Relaxed structures from a DFT study of HNEtMe adsorbed on hydroxylated monoclinic HfO2(-111), with 2.3 terminal OH and 2.3 bridging OH per nm²

They can include metastable forms and reference structures, such as a clean host or a free molecule. Learned potentials proposed many of the starting structures, and made any amorphous part.

A slab (C3H21Hf36NO78), relaxed in r2SCAN+rVV10 with the first 45 atoms held:
139
Lattice="11.8704 0 0 -4.9449 11.0328 0 0 0 32" pbc="T T F"
H 5.751 0.775 5.004
H 0.148 4.439 5
H 6.411 8.122 5.001
O 6.536 0.742 5.556
O 0.933 4.409 5.553
O 7.196 8.091 5.554
H 7.313 2.317 5.789
H 1.708 5.995 5.787
H -3.897 9.674 5.787
O 7.827 3.063 6.194
O 2.221 6.74 6.193
O -3.384 10.418 6.194
O 10.59 0.437 6.717
O 4.985 4.115 6.717
O -0.62 7.793 6.717
O 4.18 0.523 6.891
O -1.425 4.201 6.891
O 4.84 7.878 6.891
O 1.743 1.992 7.309
Hf 9.5 2.307 7.263
O 8.008 5.67 7.308
Hf 3.895 5.984 7.263
O 2.403 9.348 7.307
Hf -1.71 9.662 7.263
Hf 6.26 0.164 7.485
O 8.253 0.694 7.528
Hf 3.756 2.563 7.468
Hf 0.655 3.841 7.484
O 2.648 4.372 7.528
Hf -1.849 6.241 7.467
Hf 6.92 7.519 7.484
O -2.957 8.05 7.527
Hf 4.416 9.918 7.467
Hf 0.508 0.409 7.787
Hf 6.774 4.087 7.787
Hf 1.168 7.764 7.787
O 5.817 2.115 8.188
O 0.213 5.793 8.187
O 6.478 9.47 8.187
O -0.555 2.245 8.378
O 5.71 5.923 8.378
O 0.104 9.6 8.378
O 8.502 3.201 8.729
O 2.897 6.879 8.728
O -2.708 10.556 8.728
O 3.697 2.768 9.434
O -1.907 6.452 9.443
O 4.364 10.12 9.434
O 6.612 0.146 9.781
O 1.004 3.832 9.794
O 7.284 7.505 9.8
O 0.206 0.295 9.941
O 6.47 3.979 9.938
O 0.866 7.655 9.942
Hf 5.488 1.976 10.293
Hf -0.134 5.671 10.327
Hf 6.161 9.327 10.297
Hf -0.267 2.279 10.538
Hf 6.001 5.961 10.542
Hf 0.393 9.631 10.543
O 4.223 0.414 10.615
O -1.386 4.087 10.618
O 4.884 7.771 10.609
O 9.625 1.678 10.673
Hf 8.508 3.492 10.749
O 4.018 5.361 10.674
Hf 2.908 7.174 10.746
O -1.581 9.037 10.687
Hf -2.7 10.847 10.75
Hf 8.363 0.117 10.978
Hf 2.752 3.798 10.98
Hf -2.821 7.461 11.028
O 1.77 1.796 11.35
O 8.03 5.47 11.364
O 2.433 9.152 11.351
O 7.229 1.943 11.496
O 1.632 5.632 11.518
O -3.968 9.301 11.524
O 4.545 3.009 11.845
O 5.212 10.356 11.849
O -1.06 6.66 11.898
O -0.274 2.538 12.569
O 5.974 6.225 12.574
O 0.387 9.904 12.57
O 8.788 3.495 12.899
O 3.205 7.21 12.913
O -2.413 10.898 12.916
O 2.418 3.661 13.084
O -3.18 7.335 13.134
O 3.09 11.02 13.079
Hf 1.469 1.685 13.504
Hf 7.721 5.35 13.5
Hf 2.132 9.043 13.498
O 5.591 1.406 13.735
Hf 7.585 1.928 13.792
Hf 4.488 3.218 13.805
O -0.008 5.069 13.805
Hf 1.981 5.618 13.775
O 6.253 8.753 13.762
Hf -3.622 9.292 13.807
Hf 5.152 10.569 13.81
O 0.239 0.102 14.007
Hf -1.271 3.461 14.017
O 6.498 3.774 14.005
Hf -1.133 6.89 13.968
Hf 5.003 7.151 14.038
O 0.916 7.465 14
Hf -0.604 10.84 14.017
O 9.661 1.57 14.414
O 4.043 5.252 14.408
O -1.553 8.972 14.413
O 9.483 5.272 14.538
O 3.259 1.675 14.575
O 3.917 9.023 14.577
O 0.408 2.706 15.105
O 6.674 6.386 15.105
O 1.091 10.103 15.082
H 0.926 3.446 15.499
H 7.193 7.138 15.493
H 1.607 10.861 15.477
O 7.303 1.341 15.729
O 7.976 8.684 15.741
O 1.719 5.078 15.757
H 0.233 6.135 16.242
H 8.107 1.288 16.253
H 2.542 5.025 16.252
N -0.64 6.673 16.338
H 0.114 8.629 16.292
H -3.087 8.663 16.262
H -1.527 4.828 16.862
C -0.271 7.934 17.031
H -2.563 6.231 17.102
C -1.538 5.867 17.186
H -1.189 8.366 17.444
H 1.7 7.363 17.685
C 0.772 7.742 18.12
H -1.231 5.898 18.234
H 0.994 8.699 18.595
H 0.454 7.048 18.9

A slab (C3H21Hf36NO78), relaxed in r2SCAN+rVV10 with the first 45 atoms held:
139
Lattice="11.8704 0 0 -4.9449 11.0328 0 0 0 32" pbc="T T F"
H 5.751 0.775 5.004
H 0.148 4.439 5
H 6.411 8.122 5.001
O 6.536 0.742 5.556
O 0.933 4.409 5.553
O 7.196 8.091 5.554
H 7.313 2.317 5.789
H 1.708 5.995 5.787
H -3.897 9.674 5.787
O 7.827 3.063 6.194
O 2.221 6.74 6.193
O -3.384 10.418 6.194
O 10.59 0.437 6.717
O 4.985 4.115 6.717
O -0.62 7.793 6.717
O 4.18 0.523 6.891
O -1.425 4.201 6.891
O 4.84 7.878 6.891
O 1.743 1.992 7.309
Hf 9.5 2.307 7.263
O 8.008 5.67 7.308
Hf 3.895 5.984 7.263
O 2.403 9.348 7.307
Hf -1.71 9.662 7.263
Hf 6.26 0.164 7.485
O 8.253 0.694 7.528
Hf 3.756 2.563 7.468
Hf 0.655 3.841 7.484
O 2.648 4.372 7.528
Hf -1.849 6.241 7.467
Hf 6.92 7.519 7.484
O -2.957 8.05 7.527
Hf 4.416 9.918 7.467
Hf 0.508 0.409 7.787
Hf 6.774 4.087 7.787
Hf 1.168 7.764 7.787
O 5.817 2.115 8.188
O 0.213 5.793 8.187
O 6.478 9.47 8.187
O -0.555 2.245 8.378
O 5.71 5.923 8.378
O 0.104 9.6 8.378
O 8.502 3.201 8.729
O 2.897 6.879 8.728
O -2.708 10.556 8.728
O 3.698 2.775 9.444
O -1.901 6.442 9.433
O 4.358 10.124 9.433
O 6.609 0.155 9.793
O 1.018 3.827 9.8
O 7.273 7.502 9.78
O 0.205 0.301 9.938
O 6.471 3.977 9.942
O 0.867 7.65 9.941
Hf 5.47 1.993 10.328
Hf -0.104 5.649 10.297
Hf 6.149 9.332 10.293
Hf -0.263 2.283 10.543
Hf 5.998 5.954 10.542
Hf 0.394 9.634 10.537
O 4.219 0.409 10.618
O -1.38 4.093 10.61
O 4.883 7.77 10.613
O 9.623 1.683 10.674
Hf 8.513 3.495 10.747
O 4.024 5.359 10.688
O -1.585 9.034 10.672
Hf -2.702 10.848 10.749
Hf 2.906 7.17 10.75
Hf 8.358 0.119 10.979
Hf 2.784 3.783 11.03
Hf -2.847 7.473 10.977
O 8.039 5.474 11.348
O 2.431 9.151 11.348
O 1.765 1.792 11.365
O 7.237 1.953 11.518
O 1.638 5.624 11.524
O -3.981 9.3 11.497
O -1.054 6.68 11.847
O 5.206 10.364 11.845
O 4.543 2.982 11.901
O -0.292 2.54 12.575
O 5.996 6.234 12.567
O 0.387 9.893 12.568
O 8.812 3.532 12.912
O 3.192 7.222 12.916
O -2.421 10.854 12.902
O 2.421 3.653 13.136
O -3.176 7.342 13.078
O 3.078 11.015 13.083
Hf 1.458 1.672 13.503
Hf 7.737 5.366 13.493
Hf 2.13 9.04 13.503
O 6.253 8.761 13.737
O 5.597 1.391 13.805
Hf 7.586 1.938 13.773
O -0.016 5.073 13.75
Hf 1.981 5.615 13.803
Hf -1.114 6.89 13.808
Hf -3.624 9.283 13.794
Hf 5.149 10.574 13.806
O 0.233 0.096 14.009
Hf 4.473 3.22 13.97
Hf -1.263 3.472 14.036
O 6.519 3.786 13.981
Hf 5.004 7.163 14.017
O 0.897 7.457 14.002
Hf -0.609 10.815 14.015
O 9.646 1.573 14.409
O 4.049 5.291 14.393
O -1.55 8.924 14.412
O 3.223 1.595 14.551
O -2.35 5.345 14.577
O 3.92 9.03 14.575
O 0.407 2.71 15.105
O 6.687 6.412 15.084
O 1.068 10.058 15.104
H 0.923 3.465 15.493
H 7.204 7.168 15.479
H 1.589 10.798 15.496
O 1.69 5.022 15.737
O 7.965 8.69 15.729
O 7.314 1.392 15.753
H 5.71 2.289 16.213
H 8.13 1.352 16.259
H 2.467 5.013 16.301
H -3.102 8.636 16.253
N 4.975 2.996 16.357
H 6.438 4.486 16.378
H 4.287 5.674 16.739
H 3.692 1.403 16.87
C 5.701 4.083 17.067
C 3.969 2.384 17.245
H 3.059 2.984 17.275
C 4.815 5.204 17.57
H 6.235 3.636 17.917
H 5.436 5.969 18.04
H 4.359 2.284 18.264
H 4.088 4.868 18.312
